Relaxed structures from a DFT study of atomic Cl adsorbed on N/Ti-terminated TiN(100)

They can include metastable forms and reference structures, such as a clean host or a free molecule. Learned potentials proposed many of the starting structures, and made any amorphous part.

A slab (ClN48Ti48), relaxed in rev-vdW-DF2 with the first 48 atoms held:
97
Lattice="10.7848 0 0 -4.148 9.9552 0 0 0 22.5" pbc="T T F"
N 0.01 0 6
Ti 2.084 0.415 6
N 4.158 0.83 6
Ti 6.232 1.244 6
N 8.306 1.659 6
Ti -0.405 2.074 6
N 1.669 2.489 6
Ti 3.743 2.904 6
N 5.817 3.318 6
Ti 7.891 3.733 6
N -0.82 4.148 6
Ti 1.254 4.563 6
N 3.328 4.978 6
Ti 5.402 5.392 6
N 7.476 5.807 6
Ti -1.234 6.222 6
N 0.84 6.637 6
Ti 2.914 7.052 6
N 4.988 7.466 6
Ti 7.062 7.881 6
N -1.649 8.296 6
Ti 0.425 8.711 6
N 2.499 9.126 6
Ti 4.573 9.54 6
Ti 0.01 0 8.115
N 2.084 0.415 8.115
Ti 4.158 0.83 8.115
N 6.232 1.244 8.115
Ti 8.306 1.659 8.115
N -0.405 2.074 8.115
Ti 1.669 2.489 8.115
N 3.743 2.904 8.115
Ti 5.817 3.318 8.115
N 7.891 3.733 8.115
Ti -0.82 4.148 8.115
N 1.254 4.563 8.115
Ti 3.328 4.978 8.115
N 5.402 5.392 8.115
Ti 7.476 5.807 8.115
N -1.234 6.222 8.115
Ti 0.84 6.637 8.115
N 2.914 7.052 8.115
Ti 4.988 7.466 8.115
N 7.062 7.881 8.115
Ti -1.649 8.296 8.115
N 0.425 8.711 8.115
Ti 2.499 9.126 8.115
N 4.573 9.54 8.115
N 0.01 0 10.247
Ti 2.089 0.419 10.225
N 4.159 0.829 10.242
Ti 6.229 1.235 10.222
N 8.306 1.655 10.244
Ti -0.403 2.08 10.225
N 1.669 2.489 10.244
Ti 3.741 2.897 10.225
N 5.817 3.323 10.244
Ti 7.894 3.743 10.222
N -0.821 4.149 10.242
Ti 1.249 4.559 10.225
N 3.328 4.978 10.247
Ti 5.401 5.423 10.222
N 7.474 5.809 10.245
Ti -1.242 6.216 10.222
N 0.844 6.638 10.244
Ti 2.942 7.062 10.222
Ti 7.033 7.871 10.222
N -1.653 8.295 10.244
Ti 0.433 8.717 10.222
N 2.501 9.124 10.245
Ti 4.574 9.511 10.222
N 4.987 7.466 10.272
Ti 4.161 0.828 12.239
Ti 8.306 1.663 12.232
Ti 1.669 2.489 12.24
Ti 5.817 3.315 12.233
Ti -0.822 4.15 12.239
Ti 3.332 4.983 12.242
Ti 7.47 5.811 12.243
Ti 0.836 6.636 12.232
Ti -1.646 8.298 12.233
Ti 2.504 9.122 12.244
Ti -4.142 9.95 12.242
N 5.404 5.375 12.345
N 2.898 7.047 12.344
N 7.078 7.886 12.345
N 4.571 9.557 12.345
N 2.084 0.414 12.384
N 6.234 1.246 12.382
N -0.406 2.074 12.384
N 3.744 2.904 12.384
N 7.889 3.732 12.382
N 1.254 4.564 12.384
N -1.234 6.224 12.382
N 0.424 8.709 12.382
Ti 4.989 7.466 12.457
Cl 4.989 7.465 14.815

A slab (ClN48Ti48), relaxed in rev-vdW-DF2 with the first 48 atoms held:
97
Lattice="10.7848 0 0 -4.148 9.9552 0 0 0 22.5" pbc="T T F"
N 0.01 0 6
Ti 2.084 0.415 6
N 4.158 0.83 6
Ti 6.232 1.244 6
N 8.306 1.659 6
Ti -0.405 2.074 6
N 1.669 2.489 6
Ti 3.743 2.904 6
N 5.817 3.318 6
Ti 7.891 3.733 6
N -0.82 4.148 6
Ti 1.254 4.563 6
N 3.328 4.978 6
Ti 5.402 5.392 6
N 7.476 5.807 6
Ti -1.234 6.222 6
N 0.84 6.637 6
Ti 2.914 7.052 6
N 4.988 7.466 6
Ti 7.062 7.881 6
N -1.649 8.296 6
Ti 0.425 8.711 6
N 2.499 9.126 6
Ti 4.573 9.54 6
Ti 0.01 0 8.115
N 2.084 0.415 8.115
Ti 4.158 0.83 8.115
N 6.232 1.244 8.115
Ti 8.306 1.659 8.115
N -0.405 2.074 8.115
Ti 1.669 2.489 8.115
N 3.743 2.904 8.115
Ti 5.817 3.318 8.115
N 7.891 3.733 8.115
Ti -0.82 4.148 8.115
N 1.254 4.563 8.115
Ti 3.328 4.978 8.115
N 5.402 5.392 8.115
Ti 7.476 5.807 8.115
N -1.234 6.222 8.115
Ti 0.84 6.637 8.115
N 2.914 7.052 8.115
Ti 4.988 7.466 8.115
N 7.062 7.881 8.115
Ti -1.649 8.296 8.115
N 0.425 8.711 8.115
Ti 2.499 9.126 8.115
N 4.573 9.54 8.115
Ti 2.087 0.421 10.224
N 4.158 0.83 10.244
Ti 6.23 1.237 10.225
N 8.306 1.663 10.244
Ti -0.402 2.084 10.221
N 1.668 2.489 10.242
Ti 3.738 2.899 10.225
N 5.817 3.318 10.247
Ti 7.89 3.763 10.222
N -0.822 4.15 10.245
Ti 1.246 4.556 10.222
N 3.332 4.979 10.244
Ti 5.43 5.403 10.222
Ti -1.262 6.211 10.222
N 0.836 6.635 10.244
Ti 2.922 7.058 10.222
N 4.99 7.465 10.245
Ti 7.063 7.851 10.222
N -1.649 8.296 10.247
Ti 0.43 8.716 10.224
N 2.5 9.125 10.242
Ti 4.569 9.53 10.222
N -4.138 9.951 10.244
N 7.476 5.808 10.273
Ti 0.01 0.004 12.232
Ti 4.159 0.831 12.24
Ti 8.306 1.655 12.232
Ti 1.666 2.49 12.239
Ti 5.822 3.324 12.242
Ti -0.825 4.152 12.243
Ti 3.325 4.976 12.232
Ti 0.842 6.638 12.232
Ti 4.994 7.463 12.244
Ti -1.653 8.291 12.242
Ti 2.502 9.123 12.239
N 7.893 3.716 12.344
N 5.387 5.387 12.345
N -1.218 6.227 12.345
N 7.061 7.898 12.345
N 2.083 0.414 12.384
N 6.234 1.245 12.384
N -0.406 2.072 12.382
N 3.743 2.905 12.384
N 1.255 4.565 12.382
N 2.913 7.049 12.382
N 0.425 8.709 12.384
N 4.575 9.541 12.382
Ti 7.477 5.808 12.458
Cl 7.48 5.807 14.813
